Relaxed crystal structures

Th2Zn17 (R-3m), relaxed in r2SCAN:
{"group": "R-3m", "cell": {"a": 8.959, "c": 13.078}, "sites": [["Th", "6c", 0, 0, 0.3378], ["Zn", "6c", 0, 0, 0.0983], ["Zn", "9d", 0.5, 0, 0.5], ["Zn", "18f", 0.2904, 0, 0], ["Zn", "18h", 0.1636, 0.8364, 0.487]]}

Ba2Mg17 (R-3m), relaxed in r2SCAN:
{"group": "R-3m", "cell": {"a": 10.625, "c": 15.531}, "sites": [["Ba", "6c", 0, 0, 0.3387], ["Mg", "6c", 0, 0, 0.0976], ["Mg", "9d", 0.5, 0, 0.5], ["Mg", "18f", 0.2917, 0, 0], ["Mg", "18h", 0.1672, 0.8328, 0.487]]}

K2Mg8Cd9 (R-3m), relaxed in r2SCAN:
{"group": "R-3m", "cell": {"a": 10.38, "c": 14.827}, "sites": [["K", "6c", 0, 0, 0.3481], ["Mg", "6c", 0, 0, 0.1024], ["Cd", "9d", 0.5, 0, 0.5], ["Mg", "18f", 0.3029, 0, 0], ["Cd", "18h", 0.1655, 0.8345, 0.4893]]}

Na2Mg11Ga6 (R-3m), relaxed in r2SCAN:
{"group": "R-3m", "cell": {"a": 9.684, "c": 15.066}, "sites": [["Na", "6c", 0, 0, 0.3667], ["Mg", "6c", 0, 0, 0.0987], ["Mg", "9d", 0.5, 0, 0.5], ["Mg", "18f", 0.3234, 0, 0], ["Ga", "18h", 0.1624, 0.8376, 0.4951]]}

Ca2Mg14Ag3 (R-3m), relaxed in PBEsol:
{"group": "R-3m", "cell": {"a": 10.039, "c": 14.706}, "sites": [["Ca", "6c", 0, 0, 0.3439], ["Mg", "6c", 0, 0, 0.1043], ["Ag", "9d", 0.5, 0, 0.5], ["Mg", "18f", 0.2968, 0, 0], ["Mg", "18h", 0.1712, 0.8288, 0.4829]]}

Sr2Mg14Ga3 (R-3m), relaxed in PBEsol:
{"group": "R-3m", "cell": {"a": 10.137, "c": 14.904}, "sites": [["Sr", "6c", 0, 0, 0.3355], ["Mg", "6c", 0, 0, 0.0986], ["Ga", "9d", 0.5, 0, 0.5], ["Mg", "18f", 0.2964, 0, 0], ["Mg", "18h", 0.1683, 0.8317, 0.4856]]}

Sr2Mg17 (R-3m), relaxed in PBEsol:
{"group": "R-3m", "cell": {"a": 10.445, "c": 15.308}, "sites": [["Sr", "6c", 0, 0, 0.3377], ["Mg", "6c", 0, 0, 0.0991], ["Mg", "9d", 0.5, 0, 0.5], ["Mg", "18f", 0.2975, 0, 0], ["Mg", "18h", 0.1651, 0.8349, 0.4862]]}

Ca2Mg17 (R-3m), relaxed in PBEsol:
{"group": "R-3m", "cell": {"a": 10.331, "c": 15.22}, "sites": [["Ca", "6c", 0, 0, 0.3357], ["Mg", "6c", 0, 0, 0.0998], ["Mg", "9d", 0.5, 0, 0.5], ["Mg", "18f", 0.302, 0, 0], ["Mg", "18h", 0.164, 0.836, 0.4861]]}

Sr2Mg15Hg2 (R-3m), relaxed in r2SCAN:
{"group": "R-3m", "cell": {"a": 10.395, "c": 15.274}, "sites": [["Sr", "6c", 0, 0, 0.3339], ["Hg", "6c", 0, 0, 0.1061], ["Mg", "9d", 0.5, 0, 0.5], ["Mg", "18f", 0.2947, 0, 0], ["Mg", "18h", 0.1663, 0.8337, 0.4874]]}

Sr2Mg11Cd6 (R-3m), relaxed in r2SCAN:
{"group": "R-3m", "cell": {"a": 10.395, "c": 14.778}, "sites": [["Sr", "6c", 0, 0, 0.3405], ["Mg", "6c", 0, 0, 0.1007], ["Mg", "9d", 0.5, 0, 0.5], ["Cd", "18f", 0.2924, 0, 0], ["Mg", "18h", 0.1661, 0.8339, 0.4828]]}

Sr2Mg14Cd3 (R-3m), relaxed in r2SCAN:
{"group": "R-3m", "cell": {"a": 10.367, "c": 15.137}, "sites": [["Sr", "6c", 0, 0, 0.3396], ["Mg", "6c", 0, 0, 0.0995], ["Cd", "9d", 0.5, 0, 0.5], ["Mg", "18f", 0.2963, 0, 0], ["Mg", "18h", 0.1673, 0.8327, 0.4857]]}
